Relaxed structures from a DFT study of these cases:
- interstitial I in Cu (Fm-3m); I takes a site of Cu and pushes that atom out
- a neutral Cu vacancy in Cu (Fm-3m)
- I trapped at a vacancy in Cu (Fm-3m)
- I migration by the interstitial mechanism in Cu (Fm-3m); at rest I takes a site of Cu and pushes that atom out

They can include metastable forms, forms that only their symmetry keeps from distorting, and reference structures, such as a clean host or a free molecule. Many lattices were held, and may come from another functional. Learned potentials proposed many of the starting structures, and made any amorphous part.

A supercell (108 Cu and 1 I atoms), relaxed in r2SCAN:
109
Lattice="0 0 10.7382 10.7382 0 0 0 10.7382 0" pbc="T T T"
Cu 5.426 10.683 0.715
Cu 7.16 1.72 1.793
I 3.608 1.761 1.788
Cu 10.728 1.792 1.791
Cu 8.954 3.583 1.791
Cu 1.71 3.66 1.791
Cu 5.484 3.69 1.794
Cu 3.577 5.381 1.791
Cu 7.212 5.4 1.792
Cu 10.706 5.402 1.791
Cu 5.392 7.108 1.792
Cu 1.786 7.155 1.79
Cu 8.928 7.179 1.791
Cu 3.65 8.947 1.792
Cu 10.707 8.896 1.791
Cu 7.09 9.018 1.793
Cu 1.679 10.622 1.792
Cu 9 10.717 1.792
Cu 5.426 10.685 2.856
Cu 9.011 1.837 3.594
Cu 7.237 3.629 3.595
Cu 10.728 3.613 3.589
Cu 1.757 5.381 3.588
Cu 5.397 5.388 3.614
Cu 8.969 5.387 3.584
Cu 3.534 7.098 3.594
Cu 7.203 7.137 3.589
Cu 10.72 7.139 3.584
Cu 1.739 8.87 3.594
Cu 8.971 8.905 3.589
Cu 10.721 10.71 3.614
Cu 7.458 0.028 3.731
Cu 1.68 1.801 3.682
Cu 3.567 3.691 3.683
Cu 5.342 8.652 3.73
Cu 5.478 2.028 3.801
Cu 3.342 10.625 3.797
Cu 3.565 1.802 5.424
Cu 7.239 1.812 5.435
Cu 10.714 1.81 5.412
Cu 1.768 3.602 5.394
Cu 8.974 3.612 5.386
Cu 3.559 5.396 5.412
Cu 7.202 5.381 5.387
Cu 10.729 5.379 5.378
Cu 1.758 7.135 5.386
Cu 8.957 7.151 5.38
Cu 3.558 8.868 5.435
Cu 7.184 8.924 5.39
Cu 10.727 8.906 5.387
Cu 5.387 10.721 5.355
Cu 5.393 3.664 5.466
Cu 5.392 7.084 5.462
Cu 1.707 10.713 5.465
Cu 9.025 10.717 5.463
Cu 1.77 1.806 7.162
Cu 5.395 1.785 7.159
Cu 8.978 1.811 7.161
Cu 3.563 3.6 7.161
Cu 7.205 3.606 7.16
Cu 10.733 3.609 7.161
Cu 1.761 5.375 7.161
Cu 5.394 5.376 7.161
Cu 8.965 5.388 7.162
Cu 3.56 7.13 7.162
Cu 10.72 7.143 7.162
Cu 7.196 7.154 7.162
Cu 1.764 8.903 7.161
Cu 5.391 8.938 7.162
Cu 8.953 8.912 7.162
Cu 3.585 10.712 7.16
Cu 7.17 10.718 7.161
Cu 10.733 10.714 7.161
Cu 3.568 1.802 8.893
Cu 7.236 1.813 8.881
Cu 10.713 1.81 8.908
Cu 1.767 3.602 8.927
Cu 8.973 3.612 8.935
Cu 5.394 3.664 8.855
Cu 3.559 5.395 8.908
Cu 7.201 5.381 8.935
Cu 10.728 5.38 8.942
Cu 1.757 7.135 8.935
Cu 5.391 7.082 8.86
Cu 8.957 7.151 8.941
Cu 3.558 8.872 8.882
Cu 7.183 8.925 8.934
Cu 10.727 8.907 8.935
Cu 1.707 10.713 8.856
Cu 9.025 10.717 8.858
Cu 5.386 10.723 8.961
Cu 5.481 2.033 10.524
Cu 3.339 10.626 10.525
Cu 7.46 0.03 10.589
Cu 1.68 1.801 10.634
Cu 3.566 3.69 10.634
Cu 5.341 8.649 10.589
Cu 9.011 1.838 10.721
Cu 7.237 3.631 10.722
Cu 10.728 3.613 10.729
Cu 1.756 5.381 10.729
Cu 5.397 5.386 10.708
Cu 8.969 5.387 10.734
Cu 3.533 7.097 10.721
Cu 7.202 7.137 10.73
Cu 10.721 7.139 10.733
Cu 1.739 8.871 10.721
Cu 8.971 8.905 10.729
Cu 10.721 10.71 10.707

A supercell (107 Cu and 1 I atoms), relaxed in r2SCAN:
108
Lattice="0 0 10.7382 10.7382 0 0 0 10.7382 0" pbc="T T T"
I 0.001 0 -0.001
Cu 7.123 -0.001 0
Cu 5.369 1.805 0
Cu 1.887 1.885 0.001
Cu 0 3.614 0
Cu 3.614 3.614 0
Cu 7.123 3.613 0
Cu 1.806 5.368 0
Cu 5.369 5.368 0
Cu 8.932 5.367 0
Cu 0 7.121 0
Cu 3.615 7.123 0
Cu 7.124 7.123 0
Cu 8.853 8.85 0.001
Cu 1.887 8.85 -0.001
Cu 5.369 8.931 0
Cu 3.615 10.737 0
Cu 5.369 -0.001 1.806
Cu 3.602 1.805 1.806
Cu 7.137 1.805 1.806
Cu 1.806 3.6 1.805
Cu 5.369 3.588 1.803
Cu 8.932 3.6 1.805
Cu 0 5.367 1.806
Cu 3.589 5.368 1.803
Cu 7.149 5.368 1.803
Cu 1.806 7.136 1.806
Cu 5.369 7.148 1.804
Cu 8.933 7.135 1.805
Cu 3.601 8.932 1.805
Cu 7.137 8.933 1.805
Cu 1.887 -0.001 1.887
Cu 8.853 0 1.889
Cu -0.001 1.886 1.887
Cu 0 8.85 1.887
Cu 0 -0.001 3.616
Cu 3.615 -0.001 3.615
Cu 7.123 -0.001 3.615
Cu 1.806 1.805 3.601
Cu 5.369 1.803 3.589
Cu 8.932 1.806 3.603
Cu 0 3.614 3.615
Cu 3.587 3.587 3.587
Cu 7.151 3.587 3.587
Cu 1.804 5.368 3.589
Cu 5.369 5.368 3.589
Cu 8.934 5.368 3.589
Cu 0 7.122 3.615
Cu 7.151 7.15 3.587
Cu 3.588 7.15 3.587
Cu 1.806 8.932 3.601
Cu 5.369 8.934 3.589
Cu 8.933 8.931 3.601
Cu 1.806 -0.001 5.369
Cu 5.369 -0.001 5.369
Cu 8.932 -0.001 5.369
Cu 0 1.806 5.369
Cu 3.589 1.803 5.369
Cu 7.148 1.803 5.37
Cu 1.804 3.589 5.369
Cu 5.369 3.588 5.369
Cu 8.934 3.589 5.37
Cu 0 5.368 5.369
Cu 3.589 5.368 5.369
Cu 7.149 5.368 5.369
Cu 1.804 7.148 5.369
Cu 5.369 7.149 5.369
Cu 8.934 7.148 5.369
Cu 0 8.931 5.368
Cu 3.59 8.934 5.369
Cu 7.149 8.934 5.369
Cu 3.614 -0.001 7.123
Cu 7.124 -0.001 7.123
Cu 1.806 1.805 7.136
Cu 5.368 1.803 7.149
Cu 8.932 1.806 7.136
Cu 0 3.614 7.124
Cu 1.804 5.368 7.149
Cu 5.369 5.368 7.15
Cu 8.934 5.368 7.149
Cu 0 7.122 7.123
Cu 1.805 8.931 7.136
Cu 5.37 8.934 7.149
Cu 8.932 8.931 7.136
Cu -0.001 10.737 7.121
Cu 3.587 3.587 7.151
Cu 7.15 3.587 7.151
Cu 3.588 7.15 7.151
Cu 7.151 7.15 7.151
Cu 8.853 0 8.849
Cu 0.001 1.885 8.85
Cu 1.885 10.736 8.849
Cu 5.369 -0.001 8.932
Cu 3.6 1.804 8.932
Cu 7.136 1.804 8.932
Cu 1.805 3.6 8.933
Cu 5.368 3.588 8.935
Cu 8.933 3.6 8.933
Cu 0 5.368 8.932
Cu 3.589 5.368 8.935
Cu 7.149 5.368 8.935
Cu 1.806 7.136 8.932
Cu 5.369 7.149 8.935
Cu 8.932 7.135 8.933
Cu 3.602 8.933 8.932
Cu 7.138 8.933 8.933
Cu 10.737 8.85 8.85
Cu 8.851 1.885 10.737
